Relaxed crystal structures

Bi5Fe2O12 (P1), relaxed in r2SCANh:
{"group": "P1", "cell": {"a": 6.129, "b": 6.887, "c": 7.108, "alpha": 103.41, "beta": 91.69, "gamma": 115.91}, "sites": [["Bi", "1a", 0, 0, 0], ["Bi", "1a", 0.0228, 0.0319, 0.4933], ["Bi", "1a", 0.3585, 0.7467, 0.6802], ["Bi", "1a", 0.3879, 0.7434, 0.1967], ["Bi", "1a", 0.6927, 0.3801, 0.3454], ["Fe", "1a", 0.4664, 0.3794, 0.8469], ["Fe", "1a", 0.9305, 0.3773, 0.8502], ["O", "1a", 0.0523, 0.6335, 0.4218], ["O", "1a", 0.1069, 0.6845, 0.9112], ["O", "1a", 0.1668, 0.3781, 0.0269], ["O", "1a", 0.2077, 0.3822, 0.6577], ["O", "1a", 0.251, 0.0525, 0.7722], ["O", "1a", 0.3284, 0.1266, 0.2942], ["O", "1a", 0.5783, 0.7073, 0.941], ["O", "1a", 0.5829, 0.6361, 0.3944], ["O", "1a", 0.6895, 0.3761, 0.0443], ["O", "1a", 0.7037, 0.378, 0.6671], ["O", "1a", 0.7847, 0.1135, 0.291], ["O", "1a", 0.8072, 0.0723, 0.7669]]}

Bi5CoFe4O15 (P1), relaxed in r2SCAN+U:
{"group": "P1", "cell": {"a": 3.756, "b": 5.972, "c": 15.081, "alpha": 87.53, "beta": 88.55, "gamma": 88.49}, "sites": [["Bi", "1a", 0, 0, 0], ["Bi", "1a", -0.0006, 0.7977, 0.5982], ["Bi", "1a", -0.006, 0.4007, 0.7997], ["Bi", "1a", 0.0239, 0.1825, 0.404], ["Bi", "1a", -0.0008, 0.5988, 0.2014], ["Co", "1a", 0.5549, 0.7147, 0.423], ["Fe", "1a", 0.5501, 0.3223, 0.625], ["Fe", "1a", 0.5548, 0.1205, 0.2276], ["Fe", "1a", 0.5532, 0.5206, 0.0267], ["Fe", "1a", 0.5513, 0.9209, 0.8258], ["O", "1a", 0.0487, 0.4031, 0.6535], ["O", "1a", 0.0522, 0.1957, 0.2569], ["O", "1a", 0.0519, 0.6011, 0.0551], ["O", "1a", 0.0504, -0.0007, 0.8546], ["O", "1a", 0.0514, 0.8084, 0.4524], ["O", "1a", 0.5615, 0.3986, 0.1531], ["O", "1a", 0.5551, 0.6043, 0.5505], ["O", "1a", 0.5578, 0.2012, 0.7517], ["O", "1a", 0.5529, 0.01, 0.3566], ["O", "1a", 0.5579, 0.8033, 0.9533], ["O", "1a", 0.5798, 0.4907, 0.352], ["O", "1a", 0.5861, 0.2757, 0.9555], ["O", "1a", 0.5799, 0.0771, 0.5546], ["O", "1a", 0.5845, 0.8709, 0.159], ["O", "1a", 0.5804, 0.6727, 0.7565]]}

Bi2CuFeO6 (R3), relaxed in r2SCAN+U:
{"group": "R3", "cell": {"a": 5.531, "c": 13.688}, "sites": [["Bi", "3a", 0, 0, 0], ["Bi", "3a", 0, 0, 0.4978], ["Cu", "3a", 0, 0, 0.7181], ["Fe", "3a", 0, 0, 0.222], ["O", "9b", 0.1104, 0.3519, 0.7897], ["O", "9b", 0.1132, 0.7639, 0.29]]}

Bi2CuFeO6 (P21/c), relaxed in r2SCAN+U:
{"group": "P2_1/n", "cell": {"a": 5.399, "b": 5.618, "c": 7.727, "beta": 89.85}, "sites": [["Bi", "4e", 0.9931, 0.0538, 0.2501], ["Cu", "2c", 0.5, 0, 0.5], ["Fe", "2b", 0.5, 0, 0], ["O", "4e", 0.0887, 0.4743, 0.2496], ["O", "4e", 0.6966, 0.2974, 0.042], ["O", "4e", 0.699, 0.3006, 0.4585]]}

Bi2CuFeO6 (R3), relaxed in r2SCANh:
{"group": "R3", "cell": {"a": 5.509, "c": 13.665}, "sites": [["Bi", "3a", 0, 0, 0], ["Bi", "3a", 0, 0, 0.4968], ["Cu", "3a", 0, 0, 0.716], ["Fe", "3a", 0, 0, 0.2208], ["O", "9b", 0.1134, 0.3514, 0.7876], ["O", "9b", 0.1175, 0.7683, 0.288]]}

Bi2CuFeO6 (P21/c), relaxed in r2SCANh:
{"group": "P2_1/n", "cell": {"a": 5.378, "b": 5.586, "c": 7.699, "beta": 89.96}, "sites": [["Bi", "4e", 0.9938, 0.054, 0.2473], ["Cu", "2c", 0.5, 0, 0.5], ["Fe", "2b", 0.5, 0, 0], ["O", "4e", 0.0868, 0.4749, 0.2496], ["O", "4e", 0.6996, 0.2945, 0.0429], ["O", "4e", 0.6981, 0.3006, 0.4612]]}

Ac3Fe2O9 (P-3m1), relaxed in r2SCAN+U:
{"group": "P-3m1", "cell": {"a": 5.513, "c": 6.839}, "sites": [["Fe", "2d", "1/3", "2/3", 0.1693], ["Ac", "1a", 0, 0, 0], ["Ac", "2d", "1/3", "2/3", 0.653], ["O", "3e", 0.5, 0, 0], ["O", "6i", 0.1753, 0.8247, 0.3191]]}
